Relaxed surfaces of Pd5Cu2Sb (I4/mmm)

Miller indices refer to the conventional cell with roughly a = 4.1 Å, c = 14.4 Å. A slab's termination, or an adsorbate's site, needn't be the most stable one. Unless it was free, the lattice is the bulk crystal's, which may come from another functional.

A (114) slab with CO added as an adsorbate (1 C, 8 Cu, 1 O, 20 Pd and 4 Sb atoms), relaxed in RPBE with the first 16 atoms held:
34
Lattice="5.8467 0 0 2.9233 9.3338 0 0 0 21.2955" pbc="T T F"
Pd 5.848 4.131 5.81
Sb 2.92 4.103 5.897
Cu 2.921 8.728 5.867
Cu 5.846 8.74 5.903
Pd 1.445 1.683 6.055
Pd 4.398 1.685 6.056
Pd 4.368 6.504 6.174
Pd 7.322 6.504 6.173
Pd 4.381 8.806 8.064
Pd 7.312 8.807 8.066
Pd 1.458 4.347 8.223
Pd 4.387 4.347 8.221
Sb 5.845 2.015 8.335
Pd 2.92 1.912 8.434
Cu 2.922 6.627 8.404
Cu 5.846 6.586 8.359
Sb 2.923 0.166 10.423
Pd 5.844 0.264 10.438
Cu 2.924 4.886 10.4
Cu 5.844 4.922 10.43
Pd 4.394 7.168 10.557
Pd 7.298 7.164 10.556
Pd 1.464 2.703 10.733
Pd 4.38 2.7 10.732
Pd 4.394 5.074 12.617
Pd 7.296 5.073 12.615
Sb 2.922 7.389 12.847
Pd 1.484 0.579 12.859
Pd 4.358 0.578 12.862
Cu 2.922 2.895 12.918
Cu 5.844 2.85 12.892
Pd 5.845 7.502 13.107
C 5.844 9.278 14.284
O 2.919 0.005 15.466

A (114) slab with CO added as an adsorbate (1 C, 8 Cu, 1 O, 20 Pd and 4 Sb atoms), relaxed in RPBE with the first 16 atoms held:
34
Lattice="5.8467 0 0 2.9233 9.3338 0 0 0 21.2955" pbc="T T F"
Pd 5.848 4.131 5.81
Sb 2.92 4.103 5.897
Cu 2.921 8.728 5.867
Cu 5.846 8.74 5.903
Pd 1.445 1.683 6.055
Pd 4.398 1.685 6.056
Pd 4.368 6.504 6.174
Pd 7.322 6.504 6.173
Pd 4.381 8.806 8.064
Pd 7.312 8.807 8.066
Pd 1.458 4.347 8.223
Pd 4.387 4.347 8.221
Sb 5.845 2.015 8.335
Pd 2.92 1.912 8.434
Cu 2.922 6.627 8.404
Cu 5.846 6.586 8.359
Sb 2.926 0.162 10.437
Pd 5.846 0.265 10.355
Cu 2.924 4.882 10.423
Cu 5.845 4.924 10.439
Pd 4.388 7.161 10.581
Pd 7.306 7.157 10.584
Pd 1.465 2.713 10.73
Pd 4.381 2.71 10.728
Pd 1.497 0.486 12.722
Pd 4.35 0.485 12.725
Pd 4.389 4.987 12.715
Pd 7.301 4.987 12.716
Cu 5.845 2.72 12.889
Cu 2.924 2.766 12.927
Sb 2.924 7.51 12.883
Pd 5.845 7.355 13.145
C 5.846 5.49 14.165
O 5.845 5.354 15.343

A (114) slab (8 Cu, 20 Pd and 4 Sb atoms), relaxed in RPBE with the first 16 atoms held:
32
Lattice="5.8467 0 0 2.9233 9.3338 0 0 0 21.2955" pbc="T T F"
Pd 5.848 4.131 5.81
Sb 2.92 4.103 5.897
Cu 2.921 8.728 5.867
Cu 5.846 8.74 5.903
Pd 1.445 1.683 6.055
Pd 4.398 1.685 6.056
Pd 4.368 6.504 6.174
Pd 7.322 6.504 6.173
Pd 4.381 8.806 8.064
Pd 7.312 8.807 8.066
Pd 1.458 4.347 8.223
Pd 4.387 4.347 8.221
Sb 5.845 2.015 8.335
Pd 2.92 1.912 8.434
Cu 2.922 6.627 8.404
Cu 5.846 6.586 8.359
Pd 5.845 0.278 10.354
Cu 2.924 4.895 10.392
Cu 5.845 4.939 10.44
Sb 2.924 0.171 10.457
Pd 4.386 7.176 10.572
Pd 7.307 7.174 10.574
Pd 1.465 2.718 10.735
Pd 4.38 2.717 10.734
Pd 4.366 5.014 12.621
Pd 7.326 5.013 12.622
Pd 1.475 0.505 12.73
Pd 4.369 0.506 12.732
Cu 2.923 2.792 12.938
Cu 5.845 2.784 12.899
Sb 2.923 7.422 12.897
Pd 5.846 7.387 12.98
